Relaxed structures: Fm-3m Au(110) on Pmc21 ScAlN2(010) [wurtzite (10-10)]

4 cells of Au(110) on 3 of ScAlN2(010), with [1-10] along [10-1]; the film is strained by +3.9% and −1.1% in the plane and −1.5% along its normal. The learned potential PET-MAD placed the film on the substrate, for up to three pairs of terminations. DFT then relaxed up to 6 Å on each side of the interface, with the rest of the substrate held and the rest of the film rigid, and the same atoms of each slab alone.

The interface (Al24Au32N48Sc24), relaxed in r2SCAN+rVV10:
128
Lattice="3.3217 4.9339 0 -6.6435 4.9339 0 0 0 48" pbc="T T F"
Sc -3.328 4.903 7.232
Sc -0.006 4.903 7.232
Sc -3.328 9.837 7.232
N -3.328 2.862 7.257
N -0.006 2.862 7.257
N -3.328 7.796 7.257
Al -1.668 2.433 8.094
Al -4.989 7.366 8.094
Al -1.668 7.366 8.094
N -4.989 5.445 8.239
N -1.667 5.445 8.239
N 1.654 5.445 8.239
N -1.666 2.97 9.909
N 1.655 2.97 9.909
N -1.666 7.904 9.909
Al -4.988 4.844 10.028
Al -1.666 4.844 10.028
Al 1.656 4.844 10.028
N -0.005 0.309 10.933
N -3.326 5.243 10.933
N -0.005 5.243 10.933
Sc -3.325 2.473 10.981
Sc -0.004 2.473 10.981
Sc -3.325 7.407 10.981
Sc 0 0.003 13.05
Sc -3.322 4.937 13.05
Sc 0 4.937 13.05
N -3.322 2.775 13.098
N 0 2.775 13.098
N -3.322 7.709 13.098
Al -1.661 2.375 14.025
Al -4.983 7.309 14.025
Al -1.661 7.309 14.025
N -4.983 5.431 14.144
N -1.661 5.431 14.144
N 1.661 5.431 14.144
N -1.661 2.964 15.796
N 1.661 2.964 15.796
N -1.661 7.897 15.796
Al -4.983 4.842 15.915
Al -1.661 4.842 15.915
Al 1.661 4.842 15.915
N 0 0.308 16.842
N -3.322 5.242 16.842
N 0 5.242 16.842
Sc -3.322 2.47 16.89
Sc 0 2.47 16.89
Sc -3.322 7.404 16.89
Sc 0 0.003 18.965
N -3.322 2.775 19.013
N 0 2.775 19.013
Sc -3.322 4.937 18.965
Sc 0 4.937 18.965
N -3.322 7.709 19.013
Al -1.661 2.375 19.941
Al -4.983 7.309 19.941
Al -1.661 7.309 19.941
N -4.983 5.431 20.059
N -1.661 5.431 20.059
N 1.661 5.431 20.059
N -1.661 2.964 21.712
N 1.661 2.964 21.712
N -1.661 7.897 21.712
Al -4.983 4.842 21.831
Al -1.661 4.842 21.831
Al 1.661 4.842 21.831
N 0 0.308 22.758
Sc -3.322 2.47 22.806
Sc 0 2.47 22.806
N -3.322 5.242 22.758
N 0 5.242 22.758
Sc -3.322 7.404 22.806
Sc -0.005 0.004 24.873
N -3.306 2.785 24.92
N -0.01 2.778 24.921
Sc -3.292 4.937 24.872
Sc -0.006 4.935 24.872
N -3.31 7.714 24.934
Al -4.994 7.303 25.825
Al -1.628 7.303 25.846
Al -1.665 2.395 25.885
N -4.961 5.43 25.905
N 1.641 5.444 25.94
N -1.643 5.426 26
N 1.57 2.929 27.613
N -1.579 7.895 27.61
N -1.626 2.999 27.687
Al -4.955 4.85 27.674
Al 1.607 4.824 27.7
Al -1.601 4.907 27.814
N -0.007 0.175 28.461
N -3.333 5.344 28.585
N 0.059 5.471 28.615
Sc -3.324 7.58 28.616
Sc -0.007 2.2 28.702
Sc -3.293 2.649 28.833
Au 0.797 5.367 30.668
Au -3.92 5.475 30.678
Au -0.904 3.175 31.051
Au -2.292 8.143 31.059
Au -0.01 0.669 31.977
Au 1.753 2.969 31.994
Au -3.245 2.982 32.324
Au -1.619 5.591 32.266
Au 0.919 5.342 33.547
Au -4.205 5.466 33.51
Au -0.779 2.941 33.784
Au -2.49 7.905 33.786
Au 0.03 0.463 35.051
Au -3.299 2.914 35.124
Au 1.686 2.92 35.078
Au -1.645 5.385 35.085
Au -0.809 2.907 36.541
Au -4.13 5.374 36.541
Au 0.852 5.374 36.541
Au -2.47 7.841 36.541
Au 0.021 0.439 37.923
Au -3.3 2.906 37.923
Au 1.682 2.906 37.923
Au -1.64 5.372 37.923
Au -0.808 2.899 39.501
Au -4.13 5.366 39.501
Au 0.853 5.366 39.501
Au -2.469 7.833 39.501
Au 0.023 0.432 40.715
Au -3.298 2.898 40.715
Au 1.684 2.898 40.715
Au -1.637 5.365 40.715

The strained slab of Fm-3m Au(110) alone (Au32), relaxed in r2SCAN+rVV10:
32
Lattice="3.3217 4.9339 0 -6.6435 4.9339 0 0 0 23.04" pbc="T T F"
Au -0.789 2.951 6.614
Au -4.109 5.424 6.614
Au 0.873 5.428 6.614
Au -2.446 7.883 6.613
Au 0.042 0.486 7.83
Au -3.281 2.958 7.833
Au 1.702 2.958 7.824
Au -1.619 5.419 7.832
Au -0.792 2.965 9.406
Au -4.114 5.431 9.405
Au 0.87 5.43 9.406
Au -2.455 7.9 9.405
Au 0.039 0.501 10.783
Au -3.283 2.965 10.783
Au 1.7 2.965 10.782
Au -1.623 5.435 10.783
Au -0.793 2.965 12.253
Au -4.114 5.431 12.253
Au 0.868 5.431 12.253
Au -2.453 7.898 12.253
Au 0.037 0.496 13.636
Au -3.284 2.963 13.636
Au 1.698 2.963 13.636
Au -1.623 5.43 13.636
Au -0.792 2.957 15.213
Au -4.113 5.424 15.213
Au 0.869 5.424 15.213
Au -2.453 7.891 15.213
Au 0.04 0.489 16.427
Au -3.282 2.956 16.427
Au 1.701 2.956 16.427
Au -1.621 5.423 16.427
